Relaxed structures from a DFT study of one Sb atom on free-standing monolayer 1H-WS2 with one W vacancy

They can include metastable forms and reference structures, such as a clean host or a free molecule. Learned potentials proposed many of the starting structures, and made any amorphous part.

A slab (S54SbW26, net moment 1 μB), relaxed in r2SCAN+rVV10:
81
Lattice="14.2655 8.2362 0 -14.2655 8.2362 0 0 0 17" pbc="T T F"
S -7.928 4.577 6.298
S -4.746 4.561 6.298
S -1.581 4.567 6.331
S 1.579 4.567 6.331
S 4.744 4.561 6.298
S 7.926 4.576 6.298
S -9.521 7.32 6.331
S -6.341 7.313 6.28
S -3.165 7.325 6.28
S -0.001 7.319 6.298
S 3.163 7.325 6.28
S 6.338 7.313 6.28
S 9.519 7.32 6.331
S -7.944 10.065 6.298
S -4.763 10.069 6.28
S -1.578 10.082 6.298
S 1.576 10.082 6.298
S 4.761 10.069 6.28
S 7.942 10.065 6.298
S -3.167 12.82 6.331
S 3.165 12.82 6.331
S -3.129 1.805 6.37
S 3.127 1.805 6.37
S -0.001 12.861 6.37
S -0.001 1.768 6.574
S -12.735 7.352 6.574
S 12.733 7.352 6.573
W -4.756 8.236 7.839
W 4.754 8.236 7.839
W -4.754 2.744 7.884
W 4.752 2.744 7.884
W -1.606 2.798 7.949
W 1.603 2.798 7.949
W -9.494 5.481 7.887
W -6.333 5.487 7.852
W -3.18 5.513 7.862
W -0.001 5.51 7.887
W 3.179 5.513 7.862
W 6.331 5.487 7.852
W 9.492 5.481 7.886
W -11.041 8.226 7.949
W -7.902 8.233 7.862
W -1.587 8.244 7.852
W 1.585 8.244 7.852
W 7.9 8.233 7.862
W 11.039 8.226 7.949
W -6.348 10.976 7.852
W -3.186 10.962 7.862
W -0.001 10.984 7.884
W 3.184 10.962 7.862
W 6.346 10.976 7.852
W -1.622 13.683 7.949
W 1.62 13.683 7.949
S -7.901 4.561 9.426
S -4.762 4.589 9.428
S 4.76 4.59 9.428
S 7.899 4.561 9.426
S -6.318 7.315 9.414
S -3.178 7.344 9.414
S 3.176 7.344 9.414
S 6.316 7.315 9.414
S -0.001 7.35 9.426
S -4.773 10.049 9.414
S 4.771 10.049 9.414
S -7.911 10.064 9.428
S -1.595 10.054 9.428
S 1.593 10.054 9.428
S 7.909 10.064 9.428
S -3.198 1.845 9.484
S 3.196 1.846 9.484
S -1.619 4.665 9.463
S 1.617 4.665 9.463
S -9.417 7.305 9.463
S 9.414 7.305 9.463
S -3.232 12.738 9.463
S 3.23 12.738 9.463
S -0.001 12.78 9.484
S -0.001 2.197 9.712
S -12.364 7.137 9.712
S 12.361 7.137 9.712
Sb -0.001 0 10.72

A slab (S54SbW26, net moment 1 μB), relaxed in r2SCAN+rVV10:
81
Lattice="14.2655 8.2362 0 -14.2655 8.2362 0 0 0 17" pbc="T T F"
S 3.176 1.834 6.937
S -0.05 2.026 6.924
S -4.75 4.58 6.936
S 1.588 4.631 6.925
S 4.741 4.575 6.936
S 7.892 4.557 6.935
S -1.607 4.681 6.916
S -9.458 7.296 6.925
S -6.33 7.313 6.931
S 3.166 7.334 6.931
S 6.319 7.305 6.931
S 9.434 7.286 6.914
S -3.18 7.355 6.93
S -0.003 7.357 6.936
S 4.778 10.041 6.931
S -7.933 10.055 6.936
S -4.779 10.059 6.931
S -1.592 10.078 6.937
S 1.591 10.07 6.935
S 7.93 10.055 6.938
S 3.251 12.741 6.915
S -3.238 12.767 6.914
S 6.37 12.792 6.935
S 1.737 15.416 6.921
S 12.567 7.26 6.972
S 11.097 10.06 6.961
S -0.004 12.82 6.961
W -4.753 2.746 8.5
W 4.751 2.743 8.5
W 1.631 2.828 8.5
W -1.627 2.898 8.5
W -6.325 5.488 8.5
W -3.181 5.54 8.5
W -0.007 5.537 8.5
W 3.163 5.517 8.5
W 6.318 5.483 8.5
W 9.47 5.469 8.5
W -10.999 8.234 8.5
W -7.904 8.217 8.5
W -4.764 8.242 8.5
W 4.753 8.225 8.5
W 7.894 8.215 8.5
W 10.969 8.192 8.5
Sb -14.115 8.319 8.5
W -1.596 8.259 8.5
W 1.589 8.251 8.5
W 3.205 10.948 8.5
W -6.358 10.968 8.5
W -3.203 10.968 8.5
W 0.002 10.985 8.5
W 6.353 10.962 8.5
W -1.688 13.643 8.5
W 1.699 13.615 8.5
W 4.793 13.698 8.5
S 12.567 7.26 10.028
S 11.097 10.06 10.039
S -0.004 12.82 10.039
S 3.176 1.834 10.062
S -0.05 2.026 10.076
S -4.75 4.58 10.064
S 1.588 4.631 10.075
S 4.741 4.575 10.064
S 7.892 4.557 10.065
S -1.607 4.681 10.084
S -9.458 7.296 10.075
S -6.33 7.313 10.069
S 3.166 7.334 10.069
S 6.319 7.305 10.069
S 9.434 7.286 10.085
S -3.18 7.355 10.069
S -0.003 7.357 10.064
S 4.778 10.041 10.069
S -7.933 10.055 10.064
S -4.779 10.059 10.069
S -1.591 10.078 10.062
S 1.591 10.069 10.065
S 7.93 10.055 10.062
S 3.251 12.741 10.085
S -3.238 12.767 10.086
S 6.37 12.792 10.064
S 1.737 15.416 10.079
